Relaxed structures: WRuIr2

In WRuIr2, every Ir atom was replaced by Al, Cu or Ag. Each began in the structure of WRuIr2, and the atoms and the lattice relaxed within its symmetry.

WRuIr2 (Cmcm), relaxed in r2SCAN (our DFT code):
{"group": "Cmcm", "cell": {"a": 5.468, "b": 9.55, "c": 4.374}, "sites": [["Ir", "8g", 0.2484, 0.4163, 0.75], ["Ru", "4c", 0, 0.334, 0.25], ["W", "4c", 0, 0.1685, 0.75]]}

WRuIr2 (Cmcm), relaxed in OFR2 (VASP):
{"group": "Cmcm", "cell": {"a": 5.457, "b": 9.53, "c": 4.367}, "sites": [["Ir", "8g", 0.2483, 0.4163, 0.75], ["Ru", "4c", 0, 0.3341, 0.25], ["W", "4c", 0, 0.1685, 0.75]]}

WRuIr2 (Cmcm), relaxed in HSE06 (our DFT code):
{"group": "Cmcm", "cell": {"a": 5.44, "b": 9.515, "c": 4.349}, "sites": [["Ir", "8g", 0.2481, 0.4162, 0.75], ["Ru", "4c", 0, 0.3343, 0.25], ["W", "4c", 0, 0.169, 0.75]]}

WRuCu2 (Cmcm), relaxed in r2SCAN (our DFT code):
{"group": "Cmcm", "cell": {"a": 5.098, "b": 9.421, "c": 4.398}, "sites": [["Cu", "8g", 0.2475, 0.0684, 0.25], ["Ru", "4c", 0, 0.3218, 0.25], ["W", "4c", 0, 0.1807, 0.75]]}

WRuCu2 (Cmcm), relaxed in HSE06 (our DFT code):
{"group": "Cmcm", "cell": {"a": 5.04, "b": 9.575, "c": 4.404}, "sites": [["Cu", "8g", 0.2491, 0.0654, 0.25], ["Ru", "4c", 0, 0.3169, 0.25], ["W", "4c", 0, 0.1841, 0.75]]}

WRuAg2 (Cmcm), unstable to distortion according to a learned potential, relaxed in r2SCAN (our DFT code):
{"group": "Cmcm", "cell": {"a": 5.24, "b": 10.48, "c": 4.606}, "sites": [["Ag", "8g", 0.2498, 0.0658, 0.25], ["Ru", "4c", 0, 0.3084, 0.25], ["W", "4c", 0, 0.1926, 0.75]]}

WRuAg2 (Cmcm), unstable to distortion according to a learned potential, relaxed in OFR2 (VASP):
{"group": "Cmcm", "cell": {"a": 5.225, "b": 10.336, "c": 4.602}, "sites": [["Ag", "8g", 0.2497, 0.0663, 0.25], ["Ru", "4c", 0, 0.3097, 0.25], ["W", "4c", 0, 0.1911, 0.75]]}

WRuAg2 (Cmcm), unstable to distortion according to a learned potential, relaxed in HSE06 (our DFT code):
{"group": "Cmcm", "cell": {"a": 5.221, "b": 10.565, "c": 4.577}, "sites": [["Ag", "8g", 0.2498, 0.4342, 0.75], ["Ru", "4c", 0, 0.3071, 0.25], ["W", "4c", 0, 0.1938, 0.75]]}

WRuAg2 (Cmcm), held on the lattice of WRuIr2, relaxed in PBEsol (our DFT code):
{"group": "Cmcm", "cell": {"a": 5.447, "b": 9.511, "c": 4.36}, "sites": [["Ag", "8g", 0.2498, 0.4271, 0.75], ["Ru", "4c", 0, 0.3174, 0.25], ["W", "4c", 0, 0.1831, 0.75]]}

WRuAg2 (Cmcm), held on the lattice of WRuIr2, relaxed in r2SCAN (our DFT code):
{"group": "Cmcm", "cell": {"a": 5.468, "b": 9.55, "c": 4.373}, "sites": [["Ag", "8g", 0.25, 0.4282, 0.75], ["Ru", "4c", 0, 0.3164, 0.25], ["W", "4c", 0, 0.1846, 0.75]]}

WRuAg2 (Cmcm), held on the lattice of WRuIr2, relaxed in HSE06 (our DFT code):
{"group": "Cmcm", "cell": {"a": 5.44, "b": 9.515, "c": 4.349}, "sites": [["Ag", "8g", 0.2499, 0.0715, 0.25], ["Ru", "4c", 0, 0.316, 0.25], ["W", "4c", 0, 0.1858, 0.75]]}
